Relaxed structures from a DFT study of CHC adsorbed on Ir(211)

They can include metastable forms and reference structures, such as a clean host or a free molecule. Learned potentials proposed many of the starting structures, and made any amorphous part.

A slab (C2HIr72), relaxed in rev-vdW-DF2 with the first 36 atoms held:
75
Lattice="10.5678 0 0 -2.1136 10.3543 0 0 0 25" pbc="T T F"
Ir 9.511 0.863 6
Ir 7.397 2.589 6
Ir 5.284 4.314 6
Ir 3.17 6.04 6
Ir 1.057 7.766 6
Ir -1.057 9.492 6
Ir 3.523 0 6.788
Ir 1.409 1.726 6.788
Ir -0.705 3.451 6.788
Ir 7.75 5.177 6.788
Ir 5.636 6.903 6.788
Ir 3.523 8.629 6.788
Ir 5.988 0.863 7.575
Ir 3.875 2.589 7.575
Ir 1.761 4.314 7.575
Ir -0.352 6.04 7.575
Ir 8.102 7.766 7.575
Ir 5.988 9.492 7.575
Ir 0 0 8.363
Ir 8.454 1.726 8.363
Ir 6.341 3.451 8.363
Ir 4.227 5.177 8.363
Ir 2.114 6.903 8.363
Ir 0 8.629 8.363
Ir 2.466 0.863 9.151
Ir 0.352 2.589 9.151
Ir 8.806 4.314 9.151
Ir 6.693 6.04 9.151
Ir 4.579 7.766 9.151
Ir 2.466 9.492 9.151
Ir 7.045 0 9.938
Ir 4.932 1.726 9.938
Ir 2.818 3.451 9.938
Ir 0.705 5.177 9.938
Ir -1.409 6.903 9.938
Ir 7.045 8.629 9.938
Ir 9.489 0.85 10.717
Ir 7.39 2.579 10.708
Ir 5.275 4.29 10.717
Ir 3.164 6.013 10.69
Ir 1.047 7.754 10.699
Ir -1.083 9.48 10.69
Ir 1.385 1.704 11.455
Ir 9.845 3.429 11.46
Ir 7.732 5.155 11.46
Ir 5.62 6.875 11.455
Ir 3.499 8.604 11.473
Ir 1.39 10.326 11.473
Ir -0.356 6.035 12.237
Ir 5.991 0.867 12.254
Ir 3.885 2.59 12.259
Ir 1.762 4.33 12.261
Ir 8.117 7.769 12.261
Ir 5.988 9.502 12.259
Ir 4.227 5.174 13.122
Ir 2.155 6.872 13.131
Ir -0.038 8.663 13.13
Ir 8.451 10.353 13.122
Ir 8.454 1.727 13.153
Ir 6.342 3.451 13.153
Ir 2.437 0.903 13.792
Ir 0.339 2.563 13.78
Ir 8.794 4.299 13.781
Ir 6.671 6.022 13.78
Ir 4.624 7.746 13.792
Ir 2.433 9.452 13.947
Ir 4.86 1.649 14.5
Ir 2.752 3.398 14.503
Ir 7.006 8.554 14.503
Ir 4.871 10.269 14.5
Ir 0.658 5.148 14.551
Ir 9.14 6.852 14.551
C 1.211 7.955 14.6
C 0.48 7.059 15.467
H 0.548 7.14 16.562

A slab (C2HIr72), relaxed in rev-vdW-DF2 with the first 36 atoms held:
75
Lattice="10.5678 0 0 -2.1136 10.3543 0 0 0 25" pbc="T T F"
Ir 9.511 0.863 6
Ir 7.397 2.589 6
Ir 5.284 4.314 6
Ir 3.17 6.04 6
Ir 1.057 7.766 6
Ir -1.057 9.492 6
Ir 3.523 0 6.788
Ir 1.409 1.726 6.788
Ir -0.705 3.451 6.788
Ir 7.75 5.177 6.788
Ir 5.636 6.903 6.788
Ir 3.523 8.629 6.788
Ir 5.988 0.863 7.575
Ir 3.875 2.589 7.575
Ir 1.761 4.314 7.575
Ir -0.352 6.04 7.575
Ir 8.102 7.766 7.575
Ir 5.988 9.492 7.575
Ir 0 0 8.363
Ir 8.454 1.726 8.363
Ir 6.341 3.451 8.363
Ir 4.227 5.177 8.363
Ir 2.114 6.903 8.363
Ir 0 8.629 8.363
Ir 2.466 0.863 9.151
Ir 0.352 2.589 9.151
Ir 8.806 4.314 9.151
Ir 6.693 6.04 9.151
Ir 4.579 7.766 9.151
Ir 2.466 9.492 9.151
Ir 7.045 0 9.938
Ir 4.932 1.726 9.938
Ir 2.818 3.451 9.938
Ir 0.705 5.177 9.938
Ir -1.409 6.903 9.938
Ir 7.045 8.629 9.938
Ir 9.497 0.841 10.716
Ir 7.382 2.567 10.724
Ir 5.26 4.297 10.715
Ir 3.154 6.02 10.715
Ir 1.042 7.748 10.72
Ir -1.073 9.473 10.72
Ir 1.391 1.702 11.456
Ir 9.843 3.428 11.456
Ir 7.721 5.148 11.463
Ir 5.614 6.883 11.454
Ir 3.506 8.61 11.461
Ir 1.392 10.331 11.462
Ir 5.996 0.866 12.271
Ir 3.89 2.589 12.281
Ir 1.77 4.319 12.259
Ir -0.352 6.053 12.257
Ir 8.101 7.782 12.263
Ir 5.976 9.505 12.268
Ir 0.006 0.007 13.139
Ir 8.454 1.725 13.134
Ir 6.326 3.45 13.119
Ir 4.229 5.185 13.142
Ir 2.114 6.909 13.149
Ir -0.002 8.64 13.148
Ir 2.466 0.872 13.778
Ir 0.327 2.585 13.775
Ir 8.799 4.31 13.778
Ir 6.688 6.033 13.78
Ir 4.564 7.739 13.77
Ir 2.441 9.459 13.775
Ir 2.72 3.414 14.505
Ir 0.645 5.111 14.499
Ir 9.096 6.838 14.503
Ir 6.98 8.555 14.5
Ir 4.817 1.747 14.621
Ir 4.973 10.268 14.597
C 6.256 0.875 15.994
C 5.38 1.709 16.532
H 5.101 2.164 17.477

A slab (C2HIr72), relaxed in rev-vdW-DF2 with the first 36 atoms held:
75
Lattice="10.5678 0 0 -2.1136 10.3543 0 0 0 25" pbc="T T F"
Ir 9.511 0.863 6
Ir 7.397 2.589 6
Ir 5.284 4.314 6
Ir 3.17 6.04 6
Ir 1.057 7.766 6
Ir -1.057 9.492 6
Ir 3.523 0 6.788
Ir 1.409 1.726 6.788
Ir -0.705 3.451 6.788
Ir 7.75 5.177 6.788
Ir 5.636 6.903 6.788
Ir 3.523 8.629 6.788
Ir 5.988 0.863 7.575
Ir 3.875 2.589 7.575
Ir 1.761 4.314 7.575
Ir -0.352 6.04 7.575
Ir 8.102 7.766 7.575
Ir 5.988 9.492 7.575
Ir 0 0 8.363
Ir 8.454 1.726 8.363
Ir 6.341 3.451 8.363
Ir 4.227 5.177 8.363
Ir 2.114 6.903 8.363
Ir 0 8.629 8.363
Ir 2.466 0.863 9.151
Ir 0.352 2.589 9.151
Ir 8.806 4.314 9.151
Ir 6.693 6.04 9.151
Ir 4.579 7.766 9.151
Ir 2.466 9.492 9.151
Ir 7.045 0 9.938
Ir 4.932 1.726 9.938
Ir 2.818 3.451 9.938
Ir 0.705 5.177 9.938
Ir -1.409 6.903 9.938
Ir 7.045 8.629 9.938
Ir 9.507 0.84 10.71
Ir 7.386 2.562 10.719
Ir 5.268 4.3 10.711
Ir 3.153 6.028 10.7
Ir 1.04 7.747 10.715
Ir -1.058 9.486 10.7
Ir 1.391 1.703 11.457
Ir 9.846 3.425 11.452
Ir 7.72 5.154 11.471
Ir 5.618 6.875 11.465
Ir 3.501 8.608 11.457
Ir 1.388 10.328 11.461
Ir 8.117 7.775 12.244
Ir 5.981 0.863 12.257
Ir 3.863 2.586 12.251
Ir 1.782 4.323 12.255
Ir -0.351 6.048 12.254
Ir 6.002 9.495 12.251
Ir 8.485 1.713 13.139
Ir 2.121 6.889 13.124
Ir 0.007 8.62 13.142
Ir 8.456 10.339 13.135
Ir 6.417 3.403 13.169
Ir 4.186 5.191 13.208
Ir 2.448 0.828 13.789
Ir 0.344 2.567 13.776
Ir 8.856 4.301 13.787
Ir 4.544 7.805 13.79
Ir 2.458 9.471 13.785
Ir 6.687 6.051 13.907
Ir 4.851 1.672 14.525
Ir 2.698 3.349 14.523
Ir 0.663 5.11 14.501
Ir 9.111 6.83 14.499
Ir 6.978 8.57 14.496
Ir 4.89 10.29 14.5
C 5.477 4.625 14.638
C 5.65 3.387 15.299
H 6.317 3.32 16.17

A slab (C2HIr72), relaxed in rev-vdW-DF2 with the first 36 atoms held:
75
Lattice="10.5678 0 0 -2.1136 10.3543 0 0 0 25" pbc="T T F"
Ir 9.511 0.863 6
Ir 7.397 2.589 6
Ir 5.284 4.314 6
Ir 3.17 6.04 6
Ir 1.057 7.766 6
Ir -1.057 9.492 6
Ir 3.523 0 6.788
Ir 1.409 1.726 6.788
Ir -0.705 3.451 6.788
Ir 7.75 5.177 6.788
Ir 5.636 6.903 6.788
Ir 3.523 8.629 6.788
Ir 5.988 0.863 7.575
Ir 3.875 2.589 7.575
Ir 1.761 4.314 7.575
Ir -0.352 6.04 7.575
Ir 8.102 7.766 7.575
Ir 5.988 9.492 7.575
Ir 0 0 8.363
Ir 8.454 1.726 8.363
Ir 6.341 3.451 8.363
Ir 4.227 5.177 8.363
Ir 2.114 6.903 8.363
Ir 0 8.629 8.363
Ir 2.466 0.863 9.151
Ir 0.352 2.589 9.151
Ir 8.806 4.314 9.151
Ir 6.693 6.04 9.151
Ir 4.579 7.766 9.151
Ir 2.466 9.492 9.151
Ir 7.045 0 9.938
Ir 4.932 1.726 9.938
Ir 2.818 3.451 9.938
Ir 0.705 5.177 9.938
Ir -1.409 6.903 9.938
Ir 7.045 8.629 9.938
Ir 9.492 0.84 10.718
Ir 7.383 2.566 10.718
Ir 5.274 4.293 10.71
Ir 3.151 6.022 10.709
Ir 1.045 7.74 10.724
Ir -1.071 9.477 10.712
Ir 1.387 10.329 11.449
Ir 1.39 1.711 11.458
Ir 9.844 3.425 11.462
Ir 7.736 5.15 11.451
Ir 5.609 6.878 11.454
Ir 3.483 8.584 11.479
Ir 1.766 4.318 12.249
Ir 8.109 7.779 12.247
Ir 5.992 0.871 12.261
Ir 3.867 2.605 12.265
Ir -0.348 6.04 12.266
Ir 5.991 9.501 12.253
Ir 8.466 1.736 13.148
Ir 6.323 3.448 13.126
Ir 4.258 5.192 13.08
Ir 0.005 8.616 13.12
Ir -2.099 10.352 13.156
Ir 2.148 6.944 13.33
Ir 2.447 0.84 13.764
Ir 0.335 2.547 13.771
Ir 8.762 4.298 13.773
Ir 6.694 6.032 13.775
Ir 4.628 7.781 13.784
Ir 2.446 9.538 13.787
Ir 4.87 1.675 14.506
Ir 9.076 6.84 14.497
Ir 7.013 8.57 14.499
Ir 4.883 10.309 14.502
Ir 2.846 3.396 14.583
Ir 0.548 5.128 14.554
C 2.115 6.381 15.326
C 2.498 5.053 15.387
H 2.05 7.094 16.151
